Relaxed surfaces of KBaMgF5 (P4/nmm)

Miller indices refer to the conventional cell with roughly a = 4.0 Å, c = 14.7 Å. A slab's termination, or an adsorbate's site, needn't be the most stable one. Unless it was free, the lattice is the bulk crystal's, which may come from another functional.

A (001) slab (2 Ba, 10 F, 2 K and 2 Mg atoms), relaxed in r2SCAN:
16
Lattice="4.0041 0 0 0 4.0041 0 0 0 28.0634" pbc="T T F"
F 1.001 1.001 7.908
K 3.003 3.003 8.012
Mg 1.001 1.001 9.868
F 3.003 1.001 9.92
F 1.001 3.003 9.92
F 1.001 1.001 11.813
Ba 3.003 3.003 12.389
F 3.003 1.001 14.032
F 1.001 3.003 14.032
Ba 1.001 1.001 15.674
F 3.003 3.003 16.25
F 3.003 1.001 18.144
F 1.001 3.003 18.144
Mg 3.003 3.003 18.196
K 1.001 1.001 20.051
F 3.003 3.003 20.155

A (101) slab (6 Ba, 30 F, 6 K and 6 Mg atoms), relaxed in r2SCAN:
48
Lattice="4.0041 0 0 0 15.3083 0 0 0 28.1662" pbc="T T F"
F 1.001 1.941 8.175
F 3.003 3.787 8.555
Mg 1.001 3.801 8.691
F 1.001 14.386 9.051
F 1.001 5.678 9.194
Ba 3.003 0.751 9.475
K 1.001 8.214 9.676
F 3.003 10.233 10.091
F 1.001 3.259 10.538
Ba 1.001 12.41 10.763
K 3.003 5.064 10.951
F 3.003 13.97 11.049
F 3.003 7.688 11.443
F 1.001 0.797 11.723
F 1.001 9.622 11.994
Mg 3.003 9.591 11.979
F 3.003 2.582 12.408
Mg 1.001 2.652 12.371
F 3.003 11.45 12.541
F 1.001 4.553 12.978
F 1.001 13.468 13.081
K 1.001 7.173 13.418
Ba 3.003 15.057 13.487
F 3.003 9.115 13.913
F 1.001 2.004 14.253
K 3.003 3.946 14.748
Ba 1.001 11.37 14.679
F 3.003 12.96 15.085
F 3.003 6.566 15.189
F 1.001 14.977 15.625
F 1.001 8.537 15.758
Mg 3.003 8.467 15.795
Mg 1.001 1.528 16.187
F 3.003 1.497 16.172
F 3.003 10.322 16.444
F 1.001 3.431 16.723
F 1.001 12.458 17.117
K 1.001 6.055 17.215
Ba 3.003 14.017 17.403
F 3.003 7.86 17.628
F 1.001 0.886 18.076
K 3.003 2.905 18.49
Ba 1.001 10.367 18.691
F 3.003 5.441 18.973
F 3.003 12.042 19.115
Mg 3.003 7.318 19.475
F 1.001 7.332 19.611
F 3.003 9.178 19.991

A (110) slab (8 Ba, 40 F, 8 K and 8 Mg atoms), relaxed in r2SCAN with the first 26 atoms held:
64
Lattice="5.6627 0 0 0 14.7753 0 0 0 27.1254" pbc="T T F"
Ba 2.831 1.643 12.147
F 0 2.218 12.147
Mg 0 4.161 12.147
K 2.831 6.025 12.147
F 0 6.132 12.147
F 2.831 8.644 12.147
K 0 8.75 12.147
Mg 2.831 10.615 12.147
F 2.831 12.557 12.147
Ba 0 13.132 12.147
F 1.416 0 13.563
F 4.247 0 13.563
F 1.416 4.112 13.563
F 4.247 4.112 13.563
F 1.416 10.663 13.563
F 4.247 10.663 13.563
Ba 0 1.643 14.978
F 2.831 2.218 14.978
Mg 2.831 4.161 14.978
K 0 6.025 14.978
F 2.831 6.132 14.978
F 0 8.644 14.978
K 2.831 8.75 14.978
Mg 0 10.615 14.978
F 0 12.557 14.978
Ba 2.831 13.132 14.978
F 1.522 14.759 7.818
F 1.166 3.978 8.298
F 3.923 10.799 8.293
Ba 0.218 1.604 9.153
Ba 2.783 13.133 9.195
F 3.128 2.288 9.306
K 0.038 6.078 9.273
F 2.902 6.064 9.297
F 0.061 8.726 9.283
K 2.836 8.694 9.278
F 0.163 12.502 9.348
Mg 2.718 4.142 9.429
Mg 5.477 10.638 9.416
F 4.297 14.742 10.525
F 4.352 4.206 10.63
F 1.51 10.625 10.603
F 1.46 0.016 10.717
F 1.544 4.051 10.936
F 4.358 10.673 10.947
F 4.376 4.051 16.19
F 1.527 10.673 16.179
F 4.291 0.016 16.408
F 1.52 4.206 16.495
F 4.342 10.625 16.523
F 1.466 14.742 16.6
Mg 5.549 4.142 17.697
Mg 2.646 10.638 17.709
F 0.297 2.288 17.82
F 0.07 6.064 17.828
K 0.004 8.694 17.847
F 2.892 8.726 17.843
F 2.995 12.502 17.777
K 2.869 6.078 17.853
Ba 5.614 13.133 17.93
Ba 3.05 1.604 17.973
F 3.997 3.978 18.827
F 1.092 10.799 18.832
F 4.353 14.759 19.308

A (100) slab (6 Ba, 30 F, 6 K and 6 Mg atoms), relaxed in r2SCAN with the first 16 atoms held:
48
Lattice="4.0041 0 0 0 14.7753 0 0 0 25.8104" pbc="T T F"
F 1.001 0 11.904
F 3.003 2.218 11.904
F 1.001 4.112 11.904
Mg 3.003 4.161 11.904
F 3.003 6.132 11.904
K 3.003 8.75 11.904
F 1.001 10.663 11.904
Ba 3.003 13.132 11.904
F 3.003 0 13.906
Ba 1.001 1.643 13.906
F 3.003 4.112 13.906
K 1.001 6.025 13.906
F 1.001 8.644 13.906
Mg 1.001 10.615 13.906
F 3.003 10.663 13.906
F 1.001 12.557 13.906
F 1.001 14.109 7.301
F 1.001 4.171 7.917
F 1.001 10.661 7.908
Mg 3.003 4.207 8.042
F 3.003 6.149 8.042
K 3.003 8.68 8.015
Ba 3.003 12.857 7.972
F 3.003 2.286 8.082
Ba 1.001 1.595 9.694
F 3.003 14.669 9.726
K 1.001 6.011 9.909
F 1.001 8.642 9.89
Mg 1.001 10.597 9.913
F 3.003 10.657 9.891
F 1.001 12.539 9.921
F 3.003 4.152 9.968
F 1.001 10.623 15.842
F 3.003 2.236 15.889
F 1.001 4.118 15.92
Mg 3.003 4.178 15.897
F 3.003 6.134 15.921
K 3.003 8.764 15.901
F 1.001 0.106 16.084
Ba 3.003 13.18 16.117
F 1.001 12.49 17.728
Ba 1.001 1.919 17.838
K 1.001 6.095 17.795
F 1.001 8.626 17.768
Mg 1.001 10.569 17.768
F 3.003 4.114 17.902
F 3.003 10.604 17.894
F 3.003 0.666 18.509
